Relaxed structures from a DFT study of randomly placed Si atoms on Ni sites in NiSi (Pnma); 12.0 per 100 lattice sites, or 24% of the Ni sites

They can include metastable forms, forms that only their symmetry keeps from distorting, and reference structures, such as a clean host or a free molecule. Many lattices were held, and may come from another functional. Learned potentials proposed many of the starting structures, and made any amorphous part.

A periodic cell (73 Ni and 119 Si atoms), relaxed in PBEsol with the lattice free:
192
Lattice="-0.0091 7.1675 -12.4923 -9.3537 -7.0972 -6.2093 -9.352 7.103 6.2027" pbc="T T T"
Ni -9.306 -0.737 -16.854
Si -10.697 0.921 -16.034
Si -13.146 2.69 -15.09
Si -7.993 2.659 -14.948
Ni -9.249 0.71 -14.195
Ni -6.975 4.593 -14.214
Ni -9.315 -2.382 -14.069
Ni -11.665 4.194 -14.115
Ni -9.296 4.494 -14.063
Ni -6.836 0.878 -13.999
Ni -11.668 1.234 -14.009
Ni -4.576 4.566 -13.986
Ni -14.067 4.471 -13.943
Si -10.725 -0.733 -13.16
Si -15.268 6.277 -13.164
Si -10.106 2.613 -13.136
Si -6.004 2.896 -13.054
Si -5.924 6.341 -13.115
Si -10.586 6.043 -12.994
Si -1.07 6.402 -12.777
Si -12.723 4.515 -12.141
Si -12.798 0.714 -12.003
Si -8.078 1.08 -12.042
Si -8.112 4.528 -12.029
Si -3.383 4.521 -11.975
Si -9.309 -0.862 -11.089
Si -14.05 2.682 -11.057
Si -11.62 2.719 -10.981
Ni -16.232 6.181 -11.001
Ni -11.777 6.238 -10.956
Ni -9.349 6.325 -11.046
Ni -11.514 -0.902 -10.947
Ni -7.114 -0.857 -10.933
Ni -9.381 2.704 -10.921
Si -4.715 2.719 -10.914
Ni -6.935 2.803 -10.878
Si -14.025 6.242 -10.92
Si -4.711 6.205 -10.863
Ni -6.939 6.288 -10.946
Ni -2.442 6.329 -10.912
Si -10.335 4.62 -9.961
Si -15.349 8.17 -9.972
Si -1.216 4.511 -9.899
Si -6.036 0.842 -9.806
Si -10.528 0.901 -9.835
Si -15.182 4.448 -9.773
Si -10.591 7.92 -9.849
Si -10.567 -2.623 -9.686
Si -5.914 8.029 -9.671
Si -6.111 4.542 -9.613
Si -8.243 6.268 -8.979
Si -8.133 -0.834 -8.874
Si -17.14 6.146 -8.851
Si -12.777 6.274 -8.851
Si -12.958 9.839 -8.853
Si -12.441 -0.883 -8.814
Si -12.899 2.506 -8.801
Si -8.097 2.953 -8.82
Si -3.44 2.703 -8.722
Si -3.378 6.332 -8.716
Si -8.249 9.733 -8.677
Ni -13.955 0.654 -7.967
Si -11.692 11.708 -7.978
Ni -4.735 0.966 -7.851
Ni -16.287 4.141 -7.852
Ni -9.415 7.971 -7.894
Ni -7.104 11.573 -7.87
Si -6.989 -2.732 -7.806
Ni -9.23 -2.609 -7.8
Ni -13.878 4.449 -7.785
Si -11.674 4.393 -7.82
Ni -4.674 4.478 -7.839
Ni -2.32 4.471 -7.81
Ni -9.482 4.585 -7.813
Ni -4.673 8.018 -7.768
Ni -11.804 8.084 -7.78
Ni -9.515 11.577 -7.763
Ni -11.689 -2.735 -7.655
Ni -11.545 0.941 -7.703
Si -9.328 0.961 -7.748
Ni -7.136 0.973 -7.743
Si -14.021 8.01 -7.663
Ni -7.05 7.722 -7.573
Ni -7.069 4.833 -7.514
Si -5.977 2.797 -6.974
Si -6.041 9.748 -6.999
Si -10.377 -4.409 -6.829
Si -14.916 2.577 -6.779
Si -10.533 -0.977 -6.673
Si -5.832 -0.727 -6.665
Si -15.297 6.015 -6.731
Si -10.527 9.717 -6.692
Si -10.436 2.745 -6.577
Si -5.463 6.243 -6.626
Si -10.533 6.398 -6.598
Si -13.19 -2.472 -5.858
Si -17.347 4.474 -5.925
Si -3.535 0.726 -5.843
Si -12.914 0.866 -5.78
Si -3.499 4.584 -5.801
Si -8.525 7.929 -5.788
Si -8.415 11.773 -5.776
Si -8.236 -2.603 -5.679
Si -8.533 4.632 -5.71
Si -8.147 0.74 -5.588
Si -12.963 4.452 -5.575
Si -12.705 7.933 -5.613
Ni -7.026 6.282 -4.992
Si -11.809 -4.266 -4.759
Si -18.652 2.733 -4.773
Ni -16.427 2.669 -4.771
Si -7.053 2.779 -4.756
Si -7.121 9.804 -4.767
Ni -7.052 -4.363 -4.695
Ni -11.764 -0.907 -4.722
Ni -14.18 -0.797 -4.655
Ni -14.035 2.617 -4.706
Ni -11.703 2.61 -4.683
Si -2.313 2.577 -4.675
Si -4.682 2.669 -4.684
Ni -14.085 6.305 -4.681
Ni -9.338 9.835 -4.7
Ni -11.815 9.858 -4.683
Si -9.324 -4.52 -4.579
Ni -7.003 -1.01 -4.608
Ni -9.377 -0.923 -4.647
Ni -4.679 -0.81 -4.638
Ni -9.255 2.685 -4.632
Ni -11.736 6.166 -4.648
Ni -4.586 6.209 -4.422
Ni -9.404 6.33 -4.415
Si -10.444 0.884 -3.806
Si -15.165 4.449 -3.839
Si -10.63 4.395 -3.783
Si -5.921 7.924 -3.684
Si -10.705 8.103 -3.691
Si -5.638 -2.685 -3.626
Si -10.535 -2.536 -3.561
Si -5.989 0.778 -3.557
Si -6.101 4.657 -3.604
Si -1.138 0.723 -3.485
Si -15.217 1.073 -3.536
Si -7.857 6.433 -2.756
Si -12.877 -1.137 -2.693
Si -3.544 -0.698 -2.659
Si -12.943 2.794 -2.662
Si -8.204 -0.826 -2.601
Si -17.546 2.518 -2.616
Si -12.914 6.241 -2.62
Si -8.474 9.848 -2.562
Si -8.347 2.613 -2.503
Si -3.597 2.729 -2.439
Ni -4.702 4.73 -1.796
Si -9.407 4.759 -1.763
Ni -9.373 7.916 -1.762
Si -11.699 0.806 -1.655
Ni -6.976 8.266 -1.656
Ni -13.908 0.825 -1.618
Ni -9.493 0.809 -1.555
Ni -4.715 0.932 -1.579
Ni -7.068 1 -1.554
Ni -14.15 4.521 -1.624
Ni -11.722 8.006 -1.584
Ni -18.68 0.872 -1.472
Ni -16.319 0.931 -1.522
Ni -2.336 0.959 -1.517
Ni -11.654 4.448 -1.537
Ni -7.174 4.497 -1.547
Si -10.451 9.821 -0.816
Si -5.773 2.815 -0.708
Si -10.388 2.717 -0.586
Si -5.988 6.324 -0.621
Si -15.019 2.559 -0.466
Si -10.59 6.392 -0.426
Si -8.188 7.98 0.249
Si -8.182 0.8 0.412
Si -3.595 0.883 0.418
Si -13.028 4.557 0.404
Si -17.38 0.748 0.509
Si -12.87 0.881 0.477
Si -8.316 4.434 0.483
Ni -13.912 2.64 1.547
Ni -9.355 2.597 1.537
Ni -4.764 2.689 1.471
Ni -9.241 6.317 1.504
Si -7.049 2.652 1.626
Si -11.646 2.756 1.568
Ni -11.673 6.114 1.56
Si -7.034 6.269 1.624
Si -10.209 4.554 2.516
Si -5.697 4.464 2.723
Si -8.275 6.2 3.776

A periodic cell (73 Ni and 119 Si atoms), relaxed in PBEsol with the lattice free:
192
Lattice="-0.0077 0.0119 -12.388 -9.4062 -10.7266 0.004 -9.3997 10.7195 -0.0157" pbc="T T T"
Si -8.088 4.379 -12.035
Si -8.181 8.229 -12.007
Si -8.277 -6.21 -11.9
Si -8.315 -2.764 -11.854
Si -3.524 -2.596 -11.854
Si -12.964 -2.523 -11.906
Si -8.317 0.953 -11.91
Si -12.851 -6.224 -11.833
Si -3.695 0.76 -11.809
Si -17.422 0.943 -11.778
Si -12.968 0.918 -11.816
Si -12.758 4.375 -11.786
Ni -7.052 -0.921 -11.123
Ni -2.337 -0.848 -10.959
Ni -14.138 2.69 -10.96
Si -9.449 6.296 -11.003
Ni -14.069 -4.427 -10.895
Ni -16.441 -0.919 -10.86
Ni -9.358 -0.861 -10.885
Ni -14.137 -0.818 -10.942
Ni -11.723 -0.812 -10.921
Ni -6.962 2.652 -10.865
Si -4.747 2.679 -10.859
Ni -2.467 2.671 -10.857
Ni -9.364 2.791 -10.93
Ni -7.204 6.336 -10.906
Ni -9.422 -8.179 -10.839
Ni -7.082 -7.852 -10.814
Ni -9.5 -4.493 -10.849
Ni -6.981 -4.485 -10.777
Si -4.696 -4.443 -10.847
Ni -11.741 2.576 -10.792
Ni -11.736 6.231 -10.785
Ni -9.368 9.987 -10.771
Si -11.767 -4.348 -10.748
Ni -4.711 -0.951 -10.581
Si -15.407 0.949 -9.955
Si -10.346 0.934 -9.967
Si -10.499 -6.388 -9.922
Si -10.463 -2.523 -9.902
Si -6.051 4.628 -9.923
Si -10.716 8.175 -9.912
Si -15.233 -2.643 -9.848
Si -6.135 0.734 -9.767
Si -1.313 0.913 -9.816
Si -10.619 4.38 -9.833
Si -5.805 -6.325 -9.675
Si -6.177 -2.565 -9.681
Si -12.987 -0.868 -8.985
Si -8.249 -0.926 -8.865
Si -8.245 2.458 -8.891
Si -13.107 2.704 -8.932
Si -8.061 -8.121 -8.804
Si -13.323 -4.48 -8.755
Si -8.168 -4.244 -8.825
Si -3.24 -0.948 -8.8
Si -17.411 -0.799 -8.813
Si -3.457 2.485 -8.761
Si -8.164 6.123 -8.815
Si -12.804 6.342 -8.665
Ni -9.348 -9.855 -7.882
Ni -4.684 -2.566 -7.91
Ni -4.697 0.695 -7.947
Si -9.372 8.081 -7.86
Si -11.781 -6.131 -7.788
Si -11.794 -2.655 -7.753
Ni -14.047 -2.59 -7.751
Ni -9.535 -2.644 -7.8
Ni -9.481 0.882 -7.772
Si -11.706 0.951 -7.823
Ni -7.123 7.955 -7.81
Si -9.293 -6.303 -7.73
Ni -7.078 -6.087 -7.744
Ni -7.096 0.681 -7.651
Ni -16.327 0.921 -7.73
Si -14.151 0.876 -7.699
Ni -2.319 0.86 -7.734
Si -4.805 4.211 -7.724
Ni -13.98 4.524 -7.693
Ni -9.46 4.46 -7.734
Ni -11.621 8.064 -7.654
Si -7.182 4.234 -7.623
Ni -7.106 -2.56 -7.49
Si -11.748 4.166 -7.549
Si -10.573 -8.168 -6.82
Si -10.666 6.208 -6.764
Si -5.792 6.335 -6.784
Si -10.388 -4.423 -6.663
Si -5.722 -4.353 -6.731
Si -15.451 -1.022 -6.675
Si -1.107 -0.762 -6.666
Si -15.389 2.868 -6.706
Si -10.439 -0.861 -6.584
Si -5.686 -0.91 -6.646
Si -5.831 2.244 -6.582
Si -10.165 2.621 -6.458
Si -17.571 0.756 -5.786
Si -3.468 0.788 -5.791
Si -8.618 -2.606 -5.663
Si -3.703 -2.632 -5.74
Si -8.277 0.886 -5.652
Si -8.136 8.078 -5.671
Si -8.043 -5.956 -5.567
Si -13.224 -2.534 -5.598
Si -12.883 0.923 -5.6
Si -13.022 -6.484 -5.513
Si -8.365 4.306 -5.512
Si -13.113 4.568 -5.472
Ni -7.059 -4.049 -4.773
Ni -7.1 -1.064 -4.804
Ni -2.37 -1.024 -4.754
Ni -11.782 2.766 -4.843
Ni -11.615 -8.093 -4.696
Ni -7.206 -7.921 -4.7
Si -11.78 -4.394 -4.668
Ni -11.812 -0.958 -4.711
Ni -14.202 2.659 -4.666
Ni -11.677 6.346 -4.692
Ni -9.384 9.815 -4.652
Si -9.394 -8.049 -4.647
Ni -14.063 -4.527 -4.646
Ni -16.456 -0.99 -4.612
Ni -14.165 -0.688 -4.622
Ni -4.722 -0.726 -4.567
Ni -4.654 2.309 -4.571
Ni -7.045 2.613 -4.635
Si -9.438 6.298 -4.59
Ni -9.501 -4.445 -4.504
Ni -4.706 -4.344 -4.547
Ni -9.457 -0.749 -4.544
Si -6.953 6.212 -4.531
Ni -9.413 2.635 -4.266
Si -6.018 -6.103 -3.808
Si -10.826 0.918 -3.763
Si -15.607 0.962 -3.78
Si -1.268 0.732 -3.706
Si -5.673 4.223 -3.733
Si -15.061 -2.57 -3.573
Si -6.166 0.74 -3.55
Si -10.808 4.41 -3.579
Si -10.654 -6.262 -3.493
Si -10.551 -2.514 -3.516
Si -5.824 -2.529 -3.502
Si -10.689 8.181 -3.49
Si -12.898 2.72 -2.776
Si -3.577 -1.09 -2.653
Si -12.931 -1.015 -2.673
Si -3.381 2.655 -2.693
Si -12.699 6.397 -2.651
Si -7.99 -4.32 -2.601
Si -17.605 -0.984 -2.629
Si -8.355 -0.926 -2.621
Si -8.018 -7.864 -2.519
Si -12.915 -4.33 -2.472
Si -7.92 2.497 -2.479
Si -8.249 6.156 -2.397
Si -14.215 0.935 -1.659
Ni -4.612 0.868 -1.666
Ni -9.482 0.99 -1.673
Ni -9.39 4.27 -1.712
Ni -7.032 7.989 -1.7
Si -9.359 -9.729 -1.579
Ni -9.36 -6.176 -1.562
Ni -6.914 -6.127 -1.615
Ni -9.369 -2.818 -1.576
Ni -16.494 0.89 -1.57
Ni -11.895 4.422 -1.57
Ni -6.903 4.389 -1.623
Ni -9.376 7.999 -1.59
Ni -11.855 -6.253 -1.546
Ni -4.673 -2.831 -1.517
Ni -14.111 -2.643 -1.485
Ni -11.733 -2.6 -1.489
Si -2.368 0.774 -1.463
Si -11.735 0.851 -1.519
Si -4.693 4.443 -1.497
Si -14.105 4.717 -1.459
Ni -2.325 -2.579 -1.421
Ni -7.032 -2.334 -1.416
Ni -7.056 0.506 -1.401
Si -10.662 6.183 -0.745
Si -10.622 -4.478 -0.61
Si -6.033 2.434 -0.638
Si -6.189 -4.24 -0.525
Si -15.447 -0.994 -0.527
Si -10.364 -0.988 -0.528
Si -15.497 2.737 -0.479
Si -10.614 2.786 -0.458
Si -5.968 6.339 -0.501
Si -10.595 -7.867 -0.444
Si -0.954 -1.007 -0.417
Si -5.475 -0.928 -0.435

A periodic cell (73 Ni and 119 Si atoms), relaxed in PBEsol with the lattice free:
192
Lattice="4.6651 0.0118 -12.2984 9.421 7.1988 6.1777 4.6664 -14.3498 0.0144" pbc="T T T"
Si 5.632 -2.881 -11.748
Si 9.235 -11.696 -10.801
Si 9.33 -8.111 -10.768
Si 7.123 -1.204 -10.788
Ni 7.108 -7.98 -10.728
Ni 7.09 -4.275 -10.69
Si 4.642 -0.893 -10.666
Si 8.037 -9.864 -9.685
Si 8.18 -6.101 -9.675
Si 8.596 -2.789 -9.606
Si 8.368 0.847 -9.628
Si 5.997 -4.586 -8.747
Si 10.521 -0.913 -8.746
Si 10.485 -11.548 -8.629
Si 10.409 -7.933 -8.606
Si 10.639 -4.489 -8.604
Si 5.831 -1.1 -8.589
Ni 7.032 -6.577 -7.752
Ni 7.072 -2.766 -7.826
Ni 11.817 -2.658 -7.763
Ni 6.862 0.893 -7.788
Ni 11.714 0.929 -7.828
Ni 11.631 4.371 -7.781
Ni 14.123 -6.339 -7.684
Si 4.638 0.857 -7.717
Ni 9.31 -9.84 -7.617
Si 6.964 -9.426 -7.624
Ni 9.394 -6.146 -7.617
Ni 4.719 -3.002 -7.568
Si 13.997 -2.774 -7.609
Ni 9.334 0.83 -7.604
Si 14.089 -9.957 -7.544
Si 11.649 -9.672 -7.498
Ni 11.744 -6.44 -7.507
Ni 9.416 -2.665 -7.518
Ni 14.072 0.9 -7.199
Si 8.033 -4.539 -6.811
Si 8.014 -0.914 -6.811
Si 3.619 -1.069 -6.725
Si 8.047 2.534 -6.705
Si 12.692 6.098 -6.748
Si 12.704 -4.626 -6.57
Si 12.622 -0.778 -6.598
Si 12.792 2.731 -6.625
Si 8.364 -11.551 -6.455
Si 8.483 -7.911 -6.462
Si 13.185 -7.948 -6.389
Si 6.14 -6.178 -5.713
Si 10.811 -2.646 -5.732
Si 10.697 0.922 -5.745
Si 5.78 -10.037 -5.576
Si 15.229 -6.294 -5.579
Si 6.003 -2.603 -5.643
Si 15.665 1.056 -5.593
Si 10.506 -6.353 -5.548
Si 5.959 0.982 -5.5
Si 10.747 4.631 -5.513
Si 10.369 -9.893 -5.389
Si 15.193 -2.55 -5.435
Ni 4.752 -4.512 -4.947
Ni 14.066 -0.545 -4.784
Ni 6.97 -11.795 -4.749
Ni 6.94 -8.122 -4.671
Si 4.736 -7.971 -4.683
Ni 14.019 -4.486 -4.651
Ni 11.722 -8.054 -4.64
Ni 16.532 -8.026 -4.57
Ni 7.16 -4.468 -4.61
Ni 16.401 -4.387 -4.605
Si 9.376 -4.313 -4.628
Si 2.363 -1.007 -4.631
Ni 4.647 -0.822 -4.579
Ni 7.112 -0.812 -4.624
Si 9.358 -0.841 -4.614
Ni 14.073 2.473 -4.635
Ni 11.614 2.693 -4.584
Ni 7.148 2.778 -4.578
Ni 11.603 -4.428 -4.505
Ni 11.618 -0.888 -4.509
Si 9.376 2.714 -4.504
Ni 9.377 -11.713 -4.327
Ni 9.354 -8.141 -4.342
Ni 14.122 -8.067 -4.249
Si 13.083 -2.561 -3.788
Si 7.969 -9.937 -3.67
Si 8.142 -6.355 -3.694
Si 3.91 -2.809 -3.722
Si 12.769 -6.226 -3.595
Si 7.885 -2.626 -3.576
Si 3.322 0.936 -3.551
Si 17.21 -6.181 -3.468
Si 3.751 -6.045 -3.545
Si 12.752 0.941 -3.487
Si 12.88 4.259 -3.477
Si 12.639 -9.736 -3.399
Si 7.939 0.944 -3.36
Si 5.922 -11.556 -2.675
Si 5.851 -4.315 -2.68
Si 14.908 -0.634 -2.676
Si 15.196 -4.519 -2.584
Si 5.772 -8.156 -2.515
Si 10.73 -8.072 -2.469
Si 5.893 -0.824 -2.515
Si 6.103 2.781 -2.469
Si 15.616 -8.009 -2.43
Si 10.588 -4.65 -2.433
Si 10.668 -0.793 -2.432
Si 10.673 2.733 -2.392
Ni 9.351 -9.81 -1.769
Si 2.349 -2.952 -1.823
Ni 4.687 1.053 -1.751
Ni 14.122 -6.426 -1.728
Ni 9.441 4.667 -1.715
Ni 4.533 -9.864 -1.591
Ni 6.981 -9.86 -1.575
Si 7.053 -6.349 -1.552
Si 9.346 -2.682 -1.615
Ni 14.109 -2.657 -1.569
Ni 9.394 0.929 -1.59
Ni 9.288 -6.336 -1.55
Ni 4.853 -6.146 -1.527
Ni 4.614 -2.673 -1.513
Si 11.835 -2.738 -1.469
Ni 2.231 0.876 -1.489
Ni 11.756 -6.304 -1.443
Ni 7.084 -2.584 -1.445
Ni 11.745 0.902 -1.417
Ni 14.095 1.227 -1.385
Ni 11.776 4.503 -1.446
Ni 16.506 -6.065 -1.295
Ni 11.716 -9.853 -1.189
Ni 7.024 1.035 -1.226
Si 8.216 -11.592 -0.659
Si 3.693 -0.742 -0.657
Si 3.574 -7.823 -0.625
Si 13.089 -0.723 -0.643
Si 8.497 2.799 -0.589
Si 13.051 -8.045 -0.479
Si 13.119 -4.677 -0.514
Si 8.082 -4.474 -0.483
Si 8.315 -0.747 -0.464
Si 8.255 -8.216 -0.418
Si 3.627 -4.53 -0.38
Si 12.579 2.718 -0.347
Si 5.852 -9.915 0.35
Si 10.447 4.359 0.434
Si 10.165 -9.825 0.493
Si 10.589 -6.452 0.48
Si 15.041 -6.293 0.462
Si 5.499 0.962 0.472
Si 10.508 1.066 0.513
Si 6.006 -6.178 0.626
Si 5.915 -2.688 0.571
Si 10.582 -2.635 0.601
Si 1.286 0.81 0.572
Ni 6.965 2.775 1.188
Ni 11.725 -8.306 1.382
Ni 7.004 -0.637 1.386
Ni 6.888 -8.141 1.538
Ni 11.613 -4.516 1.518
Ni 4.653 -0.917 1.516
Si 7.024 -11.655 1.632
Ni 14.167 -8.128 1.584
Si 9.393 -4.603 1.586
Ni 14.018 -4.579 1.586
Ni 4.817 -4.532 1.586
Ni 9.467 -0.836 1.588
Ni 4.542 2.736 1.553
Ni 9.353 2.702 1.553
Ni 9.341 -7.963 1.654
Ni 7.201 -4.425 1.664
Si 11.728 -0.738 1.679
Ni 11.748 2.794 1.876
Si 12.757 -6.411 2.378
Si 12.929 -2.791 2.431
Si 8.015 -2.41 2.425
Si 8.177 1.012 2.506
Si 8.269 -9.708 2.593
Si 8.234 4.427 2.561
Si 8.004 -6.406 2.709
Si 5.959 2.548 3.354
Si 10.762 -8.019 3.508
Si 10.155 2.498 3.637
Si 10.544 6.27 3.647
Si 10.681 -4.586 3.701
Si 10.329 -0.62 3.725
Si 11.721 -2.408 4.542
Ni 11.801 1.095 4.495
Ni 11.88 -6.317 4.642
Si 14.075 -6.132 4.588
Ni 9.472 4.492 4.672
Si 12.652 -4.359 5.584

A periodic cell (73 Ni and 119 Si atoms), relaxed in PBEsol with the lattice free:
192
Lattice="4.6572 0.028 -12.2762 9.4231 7.1872 6.164 4.6646 -14.3413 0.0357" pbc="T T T"
Si 5.601 -2.88 -11.727
Si 9.22 -11.691 -10.779
Si 9.321 -8.094 -10.744
Ni 7.106 -7.957 -10.681
Si 7.125 -1.278 -10.715
Ni 7.093 -4.21 -10.627
Si 4.637 -0.885 -10.641
Si 8.043 -9.848 -9.642
Si 8.177 -6.079 -9.636
Si 8.679 -2.786 -9.575
Si 8.344 0.851 -9.617
Si 5.958 -4.603 -8.725
Si 10.547 -0.901 -8.738
Si 10.483 -11.525 -8.599
Si 10.403 -7.925 -8.579
Si 10.627 -4.494 -8.563
Si 5.801 -1.092 -8.555
Ni 7.079 -2.775 -7.885
Ni 11.82 -2.656 -7.758
Ni 6.848 0.898 -7.776
Ni 11.717 0.946 -7.817
Ni 11.617 4.369 -7.763
Ni 7.027 -6.599 -7.717
Ni 14.117 -6.346 -7.669
Si 4.626 0.876 -7.705
Ni 9.309 -9.815 -7.579
Si 6.959 -9.362 -7.592
Ni 9.391 -6.143 -7.578
Si 13.999 -2.774 -7.581
Ni 9.33 0.821 -7.6
Si 14.077 -9.959 -7.502
Si 11.646 -9.653 -7.457
Ni 4.723 -2.994 -7.528
Ni 9.416 -2.639 -7.468
Ni 11.744 -6.463 -7.446
Ni 14.079 0.919 -7.13
Si 8.02 -4.525 -6.81
Si 7.986 -0.912 -6.812
Si 3.612 -1.054 -6.704
Si 8.042 2.528 -6.693
Si 12.678 6.104 -6.739
Si 12.632 -0.768 -6.591
Si 12.781 2.74 -6.612
Si 12.705 -4.627 -6.55
Si 8.367 -11.52 -6.428
Si 8.5 -7.9 -6.405
Si 13.204 -7.948 -6.344
Si 6.144 -6.165 -5.685
Si 10.845 -2.631 -5.716
Si 10.691 0.933 -5.739
Si 5.775 -10.027 -5.552
Si 15.214 -6.277 -5.552
Si 6.022 -2.592 -5.648
Si 15.699 1.074 -5.56
Si 10.488 -6.345 -5.501
Si 5.948 0.99 -5.49
Si 10.738 4.638 -5.494
Si 15.19 -2.529 -5.416
Si 10.369 -9.871 -5.347
Ni 4.751 -4.494 -4.949
Ni 14.071 -0.515 -4.77
Ni 6.961 -11.791 -4.744
Ni 6.935 -8.112 -4.652
Si 4.728 -7.958 -4.659
Si 9.375 -4.282 -4.657
Ni 11.722 -8.04 -4.611
Ni 14.013 -4.462 -4.629
Ni 7.161 -4.441 -4.601
Ni 16.394 -4.371 -4.579
Si 2.353 -1.004 -4.611
Ni 4.642 -0.81 -4.56
Ni 7.111 -0.808 -4.625
Si 9.358 -0.827 -4.625
Ni 14.076 2.445 -4.645
Ni 11.61 2.703 -4.572
Ni 7.141 2.783 -4.567
Ni 16.529 -8.006 -4.537
Ni 11.599 -4.419 -4.484
Ni 11.618 -0.872 -4.502
Si 9.369 2.696 -4.492
Ni 9.364 -11.695 -4.3
Ni 9.351 -8.127 -4.261
Ni 14.122 -8.048 -4.202
Si 13.087 -2.537 -3.772
Si 7.951 -9.928 -3.651
Si 8.126 -6.325 -3.693
Si 3.912 -2.799 -3.715
Si 12.765 -6.204 -3.562
Si 7.906 -2.61 -3.563
Si 3.766 -6.019 -3.529
Si 3.308 0.944 -3.548
Si 12.751 0.952 -3.468
Si 12.904 4.247 -3.473
Si 12.647 -9.729 -3.377
Si 17.196 -6.162 -3.434
Si 7.904 0.946 -3.353
Si 5.947 -11.549 -2.651
Si 5.85 -4.297 -2.678
Si 14.886 -0.625 -2.659
Si 15.185 -4.509 -2.561
Si 5.763 -8.141 -2.492
Si 5.894 -0.827 -2.511
Si 6.081 2.781 -2.46
Si 10.776 -8.058 -2.431
Si 15.622 -7.99 -2.392
Si 10.577 -4.648 -2.427
Si 10.665 -0.795 -2.429
Si 10.674 2.742 -2.389
Ni 9.348 -9.765 -1.762
Si 2.339 -2.96 -1.842
Ni 4.681 1.037 -1.757
Ni 14.115 -6.42 -1.703
Ni 9.447 4.681 -1.717
Ni 4.53 -9.865 -1.585
Ni 6.976 -9.842 -1.555
Ni 9.283 -6.349 -1.571
Si 9.349 -2.686 -1.599
Ni 9.389 0.939 -1.618
Si 7.05 -6.331 -1.547
Ni 4.853 -6.117 -1.507
Ni 4.606 -2.665 -1.506
Si 11.831 -2.743 -1.461
Ni 14.107 -2.651 -1.549
Ni 2.22 0.881 -1.481
Ni 11.787 4.504 -1.452
Ni 11.752 -6.273 -1.393
Ni 7.085 -2.573 -1.439
Ni 11.733 0.904 -1.412
Ni 16.494 -6.042 -1.253
Ni 14.087 1.22 -1.347
Ni 11.715 -9.857 -1.163
Ni 7.019 1.043 -1.206
Si 8.228 -11.572 -0.658
Si 3.588 -7.809 -0.619
Si 3.66 -0.742 -0.634
Si 13.064 -0.727 -0.622
Si 8.51 2.803 -0.595
Si 13.038 -8.037 -0.461
Si 13.146 -4.659 -0.489
Si 8.081 -4.469 -0.468
Si 8.342 -0.737 -0.478
Si 8.248 -8.192 -0.394
Si 3.599 -4.509 -0.367
Si 12.566 2.72 -0.341
Si 5.843 -9.925 0.362
Si 10.452 4.353 0.432
Si 10.149 -9.819 0.504
Si 10.534 -6.457 0.489
Si 15.025 -6.302 0.493
Si 5.478 0.952 0.466
Si 10.483 1.066 0.5
Si 6.029 -6.191 0.635
Si 5.915 -2.704 0.569
Si 10.598 -2.625 0.622
Si 1.297 0.775 0.58
Ni 6.958 2.765 1.156
Ni 7.001 -0.641 1.336
Ni 11.71 -8.301 1.384
Ni 11.613 -4.527 1.505
Ni 4.654 -0.925 1.519
Ni 4.533 2.731 1.542
Si 7.022 -11.665 1.63
Ni 6.883 -8.151 1.551
Ni 14.154 -8.135 1.605
Ni 4.825 -4.555 1.571
Si 9.393 -4.593 1.599
Ni 14.018 -4.576 1.624
Ni 9.463 -0.827 1.592
Ni 9.345 2.705 1.552
Ni 9.33 -7.971 1.689
Ni 7.202 -4.43 1.691
Si 11.72 -0.704 1.7
Ni 11.746 2.796 1.889
Si 12.752 -6.413 2.393
Si 12.907 -2.777 2.419
Si 8.012 -2.395 2.409
Si 8.14 1.016 2.465
Si 8.256 -9.72 2.617
Si 8.205 4.422 2.553
Si 7.993 -6.407 2.733
Si 5.965 2.538 3.329
Si 10.772 -8.032 3.52
Si 10.136 2.476 3.636
Si 10.524 6.268 3.648
Si 10.675 -4.6 3.702
Si 10.297 -0.61 3.736
Si 11.722 -2.388 4.53
Ni 11.803 1.093 4.488
Si 14.07 -6.1 4.605
Ni 11.878 -6.32 4.656
Ni 9.467 4.484 4.66
Si 12.621 -4.345 5.583
